Relaxed structures: I4/mcm Mo5Si3(101) on Imm2 Cu2GeTe3(121)

1 cell of Mo5Si3(101) on 1 of Cu2GeTe3(121), with [1-1-1] along [1-11]; the film is strained by +2.3% and −1.8% in the plane and −0.1% along its normal. The learned potential PET-MAD placed the film on the substrate, for up to three pairs of terminations. DFT then relaxed up to 6 Å on each side of the interface, with the rest of the substrate held and the rest of the film rigid, and the same atoms of each slab alone.

The interface (8 Cu, 4 Ge, 30 Mo, 18 Si and 12 Te atoms), relaxed in r2SCAN+rVV10:
72
Lattice="7.2717 0 0 -1.1228 7.1905 0 0 0 38.4" pbc="T T F"
Te 2.93 6.664 6.994
Cu 0.718 7.133 7.857
Te 5.146 3.407 8.023
Cu 3.005 4.609 8.503
Ge 4.988 0.986 8.88
Te 0.079 0.035 9.506
Cu 6.057 4.715 9.988
Te 1.266 3.974 10.209
Cu 1.321 1.593 11.101
Te 3.718 0.776 11.302
Ge 2.569 5.351 11.991
Te 5.044 4.589 12.323
Cu 5.076 2.146 12.924
Te 0.103 1.197 13.309
Cu 6.101 5.985 14.166
Te 1.281 5.256 14.341
Te 3.818 2.047 15.166
Ge 1.22 2.65 15.223
Cu 2.674 6.78 15.821
Te 4.868 5.693 16.447
Cu 4.268 3.235 17.39
Te 0.547 3.901 17.925
Ge 6.857 0.335 18.15
Te 3.373 0.93 18.433
Mo 5.47 4.818 19.123
Mo 1.066 1.754 19.718
Mo 3.713 3.046 20.158
Si 3.171 5.429 20.157
Mo 5.553 0.386 20.347
Si -0.446 6.529 20.29
Mo 0.898 4.367 20.601
Si 6.214 2.819 20.727
Mo 2.913 0.146 21.139
Mo 5.277 5.058 21.886
Si 1.982 2.385 22.088
Mo 0.034 0.846 22.437
Mo 4.495 2.262 22.484
Si 0.331 5.858 22.565
Mo 2.747 4.741 22.7
Si 3.911 6.94 22.905
Mo -0.082 3.393 23.257
Mo 2.752 0.331 24.028
Si 4.887 4.013 24.366
Mo 6.064 6.195 24.609
Mo 5.386 1.505 24.716
Si 1.189 5.099 24.713
Mo 2.649 2.91 24.826
Si 0.696 1.402 25.075
Mo 3.517 5.898 25.468
Mo -0.28 3.555 26.143
Si 3.664 0.862 26.533
Mo 0.581 6.551 26.788
Mo 6.241 0.76 26.879
Si 2.06 4.349 26.871
Mo 4.442 3.243 27
Si 5.616 5.408 27.231
Mo 1.597 1.931 27.653
Mo 3.33 6.042 28.322
Si 6.591 2.577 28.702
Mo 0.527 4.725 28.88
Si 2.953 3.588 29.036
Mo 5.972 7.165 29.075
Mo 4.383 1.43 29.158
Si 1.274 7.124 29.441
Mo 5.209 4.454 29.854
Mo 1.405 2.142 30.394
Mo 2.192 5.014 30.892
Si 4.19 6.568 30.917
Mo 6.04 1.775 31.125
Mo -0.42 6.471 31.185
Si 3.726 2.882 31.295
Si -0.049 3.993 31.424

The strained slab of I4/mcm Mo5Si3(101) alone (30 Mo and 18 Si atoms), relaxed in r2SCAN+rVV10:
48
Lattice="7.2717 0 0 -1.1228 7.1905 0 0 0 25.6" pbc="T T F"
Mo 5.338 4.869 6.76
Mo 1.125 1.906 7.289
Si 2.983 5.453 7.332
Si -0.444 6.631 7.545
Mo 3.539 2.993 7.678
Mo 5.485 0.356 7.837
Si 6.112 2.759 7.881
Mo 0.799 4.333 8.003
Mo 2.925 0.149 8.517
Mo 5.241 5 9.207
Si 1.939 2.358 9.627
Mo -0.045 0.848 9.814
Mo 4.491 2.279 9.879
Si 0.291 5.869 9.923
Mo 2.691 4.739 10.071
Si 3.867 6.923 10.308
Mo -0.137 3.418 10.666
Mo 2.725 0.341 11.402
Si 4.849 4.03 11.755
Mo 6.045 6.2 12.003
Mo 5.357 1.514 12.108
Si 1.16 5.108 12.106
Mo 2.62 2.92 12.219
Si 0.667 1.411 12.468
Mo 3.488 5.907 12.86
Mo -0.309 3.565 13.536
Si 3.635 0.871 13.925
Mo 0.552 6.56 14.181
Mo 6.212 0.769 14.271
Si 2.031 4.359 14.264
Mo 4.413 3.252 14.392
Si 5.587 5.418 14.624
Mo 1.568 1.941 15.045
Mo 3.301 6.051 15.714
Si 6.562 2.586 16.094
Mo 0.498 4.735 16.272
Si 2.924 3.598 16.428
Mo 5.943 7.174 16.468
Mo 4.354 1.44 16.551
Si 1.245 7.134 16.834
Mo 5.18 4.463 17.246
Mo 1.376 2.152 17.787
Mo 2.163 5.023 18.284
Si 4.161 6.578 18.31
Mo 6.011 1.784 18.518
Mo -0.449 6.481 18.577
Si 3.697 2.891 18.688
Si -0.077 4.003 18.817

The interface (8 Cu, 4 Ge, 30 Mo, 18 Si and 12 Te atoms), relaxed in r2SCAN+rVV10:
72
Lattice="7.2717 0 0 -1.1228 7.1905 0 0 0 38.4" pbc="T T F"
Te 2.93 6.664 7.11
Cu 0.718 7.133 7.973
Te 5.146 3.407 8.139
Cu 3.005 4.609 8.619
Ge 4.988 0.986 8.996
Te 0.079 0.035 9.622
Cu 6.057 4.715 10.104
Te 1.266 3.974 10.325
Cu 1.321 1.593 11.216
Te 3.718 0.776 11.418
Ge 2.569 5.351 12.106
Te 5.044 4.589 12.439
Cu 4.96 2.16 13.213
Te 0.086 1.29 13.46
Cu 6.053 6.077 14.237
Te 1.207 5.227 14.342
Ge 1.31 2.71 15.294
Te 3.815 1.929 15.548
Cu 2.511 6.64 15.957
Te 4.787 5.577 16.445
Cu 4.516 3.285 17.674
Te -0.149 2.526 17.81
Te 0.892 6.222 17.918
Ge 4.822 7.144 18.523
Mo 6.172 4.876 19.219
Mo 0.757 0.586 19.818
Si 3.723 4.129 19.86
Mo 5.229 2.043 20.027
Si 3.255 0.608 20.056
Mo 1.513 5.261 20.365
Si 0.211 3.135 20.554
Mo 4.221 6.507 20.912
Mo 2.473 2.553 21.554
Si -0.701 5.944 21.681
Mo 5.347 3.818 22.142
Mo -0.105 1.234 22.196
Si 2.995 4.853 22.293
Mo 1.445 7.026 22.419
Si 4.542 1.372 22.532
Mo 0.53 4.119 23.014
Mo 4.402 6.414 23.746
Si 1.552 1.896 24.043
Mo 3.514 3.38 24.334
Mo 6.251 1.983 24.381
Si 2.067 5.592 24.439
Mo -0.351 6.707 24.541
Si 5.763 4.53 24.785
Mo 3.616 0.824 25.177
Mo 0.767 3.898 25.852
Si 5.894 0.192 26.243
Mo 3.584 5.217 26.492
Mo 5.391 2.727 26.597
Si 1.182 6.334 26.578
Mo 0.852 1.334 26.708
Si 2.806 2.845 26.966
Mo 6.141 5.508 27.368
Mo 3.764 0.684 27.997
Si -0.142 3.353 28.41
Mo 1.81 4.871 28.588
Si 0.302 7.091 28.75
Mo 4.528 3.454 28.824
Mo 6.333 0.976 28.91
Si 4.042 5.971 29.002
Mo 1.905 2.28 29.568
Mo 6.376 5.379 30.192
Mo 1.896 6.639 30.602
Si 4.095 1.765 30.777
Mo 6.457 2.667 30.886
Mo 3.708 4.36 30.961
Si 0.729 0.605 31.115
Si 1.203 4.238 31.13
Mo 4.49 6.976 31.284

The strained slab of I4/mcm Mo5Si3(101) alone (30 Mo and 18 Si atoms), relaxed in r2SCAN+rVV10:
48
Lattice="7.2717 0 0 -1.1228 7.1905 0 0 0 25.6" pbc="T T F"
Mo 6.054 5.088 6.969
Si 3.178 0.55 7.148
Si 3.708 4.154 7.185
Mo 0.647 0.449 7.28
Mo 5.221 2.045 7.458
Si 0.251 3.069 7.51
Mo 1.389 5.327 7.673
Mo 4.156 6.565 8.103
Mo 2.431 2.51 8.755
Si -0.772 6.009 9.243
Mo -0.141 1.321 9.431
Mo 5.337 3.809 9.43
Si 2.961 4.857 9.541
Mo 1.451 7.091 9.687
Si 4.539 1.409 9.89
Mo 0.564 4.071 10.281
Mo 4.373 6.433 10.996
Si 1.567 1.902 11.307
Mo 3.498 3.403 11.617
Mo 6.268 2.022 11.696
Si 2.049 5.609 11.704
Mo -0.359 6.747 11.833
Si 5.76 4.557 12.07
Mo 3.614 0.851 12.462
Mo 0.764 3.925 13.137
Si 5.891 0.219 13.527
Mo 3.581 5.244 13.777
Mo 5.388 2.754 13.882
Si 1.18 6.361 13.863
Mo 0.849 1.361 13.993
Si 2.804 2.872 14.251
Mo 6.138 5.535 14.652
Mo 3.761 0.711 15.281
Si -0.145 3.38 15.695
Mo 1.808 4.899 15.873
Si 0.299 7.118 16.035
Mo 4.526 3.481 16.109
Mo 6.331 1.003 16.195
Si 4.039 5.998 16.286
Mo 1.902 2.307 16.853
Mo 6.373 5.406 17.477
Mo 1.893 6.666 17.887
Si 4.092 1.792 18.062
Mo 6.454 2.695 18.171
Mo 3.705 4.387 18.246
Si 0.726 0.632 18.399
Si 1.2 4.265 18.415
Mo 4.487 7.003 18.569

The interface (8 Cu, 4 Ge, 30 Mo, 18 Si and 12 Te atoms), relaxed in r2SCAN+rVV10:
72
Lattice="7.2717 0 0 -1.1228 7.1905 0 0 0 38.4" pbc="T T F"
Te 2.93 6.664 7.025
Cu 0.718 7.133 7.888
Te 5.146 3.407 8.054
Cu 3.005 4.609 8.534
Ge 4.988 0.986 8.912
Te 0.079 0.035 9.537
Cu 6.057 4.715 10.019
Te 1.266 3.974 10.24
Cu 1.321 1.593 11.132
Te 3.718 0.776 11.333
Ge 2.569 5.351 12.022
Te 5.044 4.589 12.354
Cu 5.002 2.138 13.069
Te 0.097 1.228 13.366
Te 1.156 5.287 14.247
Cu 5.948 6.029 14.241
Ge 1.549 2.725 14.915
Te 3.962 2.01 15.401
Cu 2.356 6.764 15.873
Te 4.628 5.721 16.486
Te 0.221 3.181 17.125
Ge 5.955 1.03 17.728
Te 0.488 6.725 17.831
Cu 3.935 4.072 18.511
Mo 5.538 6.268 19.347
Mo 1.07 4.518 19.439
Si 2.477 2.436 19.505
Si 3.036 6.078 19.57
Mo 4.818 1.386 19.903
Si 6.05 3.562 19.931
Mo 2.155 0.115 20.418
Mo 3.816 4.163 21.107
Si 7.07 0.639 21.307
Mo 0.967 2.824 21.651
Mo -0.827 5.365 21.669
Si 3.316 1.803 21.822
Si 1.723 5.278 22.011
Mo 3.731 6.761 21.973
Mo 5.752 2.535 22.444
Mo 1.912 0.222 23.283
Si 4.77 4.745 23.558
Mo 2.801 3.26 23.843
Mo 0.05 4.633 23.889
Si 4.249 1.05 23.952
Mo 5.529 7.137 24.035
Si 0.565 2.127 24.293
Mo 2.693 5.802 24.683
Mo 5.542 2.728 25.358
Si 0.416 6.434 25.748
Mo 2.726 1.409 25.998
Si 5.111 0.303 26.109
Mo 0.915 3.897 26.106
Mo 5.448 5.304 26.217
Si 3.483 3.785 26.424
Mo 0.168 1.108 26.858
Mo 2.545 5.933 27.516
Si 6.47 3.25 27.907
Mo 4.495 1.75 28.138
Mo 1.804 3.136 28.306
Si 4.871 6.748 28.276
Mo -0.062 5.627 28.394
Si 2.276 0.613 28.555
Mo 4.39 4.317 29
Mo -0.017 1.291 29.68
Si 2.028 4.862 30.169
Mo 3.281 7.066 30.186
Mo -0.282 3.947 30.428
Mo 2.698 2.309 30.486
Si 5.694 6.159 30.626
Si 5.187 2.198 30.844
Mo 0.782 6.921 30.898
Mo 4.189 4.416 31.43

The strained slab of I4/mcm Mo5Si3(101) alone (30 Mo and 18 Si atoms), relaxed in r2SCAN+rVV10:
48
Lattice="7.2717 0 0 -1.1228 7.1905 0 0 0 25.6" pbc="T T F"
Si 3.082 6.082 6.714
Si 2.446 2.461 6.902
Mo 5.599 6.172 6.972
Mo 1.074 4.64 7.082
Mo 4.832 1.281 7.31
Si 6.08 3.48 7.262
Mo 2.196 0.043 7.8
Mo 3.828 4.168 8.372
Si 7.106 0.69 8.696
Mo 0.963 2.871 9.055
Mo 6.411 5.349 9.053
Si 3.307 1.823 9.157
Mo 3.718 6.784 9.293
Si 1.776 5.249 9.526
Mo 5.718 2.541 9.822
Mo 1.925 0.219 10.601
Si 4.743 4.738 10.938
Mo 2.807 3.26 11.213
Si 4.244 1.047 11.317
Mo 0.029 4.628 11.309
Mo 5.514 7.124 11.388
Si 0.561 2.105 11.685
Mo 2.678 5.809 12.062
Mo 5.527 2.734 12.738
Si 0.401 6.441 13.128
Mo 2.711 1.415 13.378
Si 5.096 0.31 13.489
Mo 0.901 3.904 13.486
Mo 5.433 5.311 13.597
Si 3.469 3.792 13.804
Mo 0.153 1.114 14.238
Mo 2.53 5.94 14.896
Si 6.456 3.257 15.287
Mo 4.48 1.756 15.518
Mo 1.79 3.143 15.686
Si 4.856 6.755 15.656
Mo -0.077 5.634 15.774
Si 2.261 0.62 15.935
Mo 4.375 4.323 16.38
Mo -0.032 1.298 17.059
Si 2.013 4.869 17.549
Mo 3.266 7.073 17.566
Mo -0.297 3.954 17.808
Mo 2.683 2.316 17.866
Si 5.679 6.166 18.006
Si 5.172 2.205 18.224
Mo 0.767 6.928 18.278
Mo 4.174 4.423 18.809
